Relaxed crystal structures

PbAu2(CN)4 (P4/mmm), relaxed in r2SCAN:
{"group": "P4/mmm", "cell": {"a": 4.584, "c": 9.343}, "sites": [["Pb", "1a", 0, 0, 0], ["Au", "2e", 0, 0.5, 0.5], ["C", "4i", 0, 0.5, 0.2886], ["N", "4i", 0, 0.5, 0.1641]]}

BaAu2(CN)4 (I4/mmm), relaxed in r2SCAN:
{"group": "I4/mmm", "cell": {"a": 4.777, "c": 19.104}, "sites": [["Ba", "2a", 0, 0, 0], ["Au", "4d", 0, 0.5, 0.25], ["C", "8g", 0, 0.5, 0.1467], ["N", "8g", 0, 0.5, 0.0859]]}

BaAu(CN)3 (P4/nmm), relaxed in r2SCAN:
{"group": "P4/nmm", "origin": 2, "cell": {"a": 4.552, "c": 14.5}, "sites": [["Ba", "2c", 0.25, 0.25, 0.3314], ["Au", "2a", 0.75, 0.25, 0], ["C", "4f", 0.75, 0.25, 0.1363], ["N", "4f", 0.75, 0.25, 0.2164], ["C", "2c", 0.25, 0.25, 0.5352], ["N", "2c", 0.25, 0.25, 0.616]]}

BaAu(CN)3 (P21/m), relaxed in r2SCAN:
{"group": "P2_1/m", "cell": {"a": 4.928, "b": 4.423, "c": 13.695, "beta": 93.88}, "sites": [["Ba", "2e", 0.3134, 0.25, 0.3497], ["Au", "2e", 0.7525, 0.25, 0.0111], ["C", "2e", 0.7793, 0.25, 0.1559], ["C", "2e", 0.7243, 0.25, 0.8668], ["N", "2e", 0.7941, 0.25, 0.241], ["N", "2e", 0.7068, 0.25, 0.7818], ["C", "2e", 0.8936, 0.75, 0.4137], ["N", "2e", 0.6661, 0.75, 0.4335]]}

KAu3(CN)4 (R-3m), relaxed in r2SCAN:
{"group": "R-3m", "cell": {"a": 3.752, "c": 59.42}, "sites": [["K", "3a", 0, 0, 0], ["Au", "3b", 0, 0, 0.5], ["Au", "6c", 0, 0, 0.414], ["C", "6c", 0, 0, 0.4669], ["N", "6c", 0, 0, 0.4474], ["C", "6c", 0, 0, 0.3816], ["N", "6c", 0, 0, 0.362]]}

KAu3(CN)4 (R-3m), relaxed in PBEsol:
{"group": "R-3m", "cell": {"a": 3.761, "c": 59.059}, "sites": [["K", "3a", 0, 0, 0], ["Au", "3b", 0, 0, 0.5], ["Au", "6c", 0, 0, 0.4139], ["C", "6c", 0, 0, 0.4669], ["N", "6c", 0, 0, 0.4472], ["C", "6c", 0, 0, 0.3815], ["N", "6c", 0, 0, 0.3617]]}

CaAu2(CN)4 (C2/m), relaxed in r2SCAN:
{"group": "C2/m", "cell": {"a": 18.587, "b": 3.773, "c": 5.862, "beta": 97.1}, "sites": [["Ca", "2a", 0, 0, 0], ["N", "4i", 0.09, 0, 0.7402], ["C", "4i", 0.1515, 0, 0.7251], ["Au", "4i", 0.258, 0, 0.7305], ["C", "4i", 0.3647, 0, 0.7722], ["N", "4i", 0.4276, 0, 0.8149]]}

CaAu2(CN)4 (P2/m), relaxed in r2SCAN:
{"group": "P2/m", "cell": {"a": 5.76, "b": 3.784, "c": 9.235, "beta": 97.3}, "sites": [["Ca", "1a", 0, 0, 0], ["Au", "1f", 0, 0.5, 0.5], ["Au", "1g", 0.5, 0, 0.5], ["N", "2n", 0.9024, 0.5, 0.1582], ["C", "2n", 0.9317, 0.5, 0.2851], ["N", "2m", 0.3586, 0, 0.1613], ["C", "2m", 0.4211, 0, 0.2857]]}

SrAu2(CN)4 (P4/mmm), relaxed in r2SCAN:
{"group": "P4/mmm", "cell": {"a": 4.588, "c": 9.37}, "sites": [["Sr", "1a", 0, 0, 0], ["Au", "2e", 0, 0.5, 0.5], ["C", "4i", 0, 0.5, 0.2891], ["N", "4i", 0, 0.5, 0.1651]]}
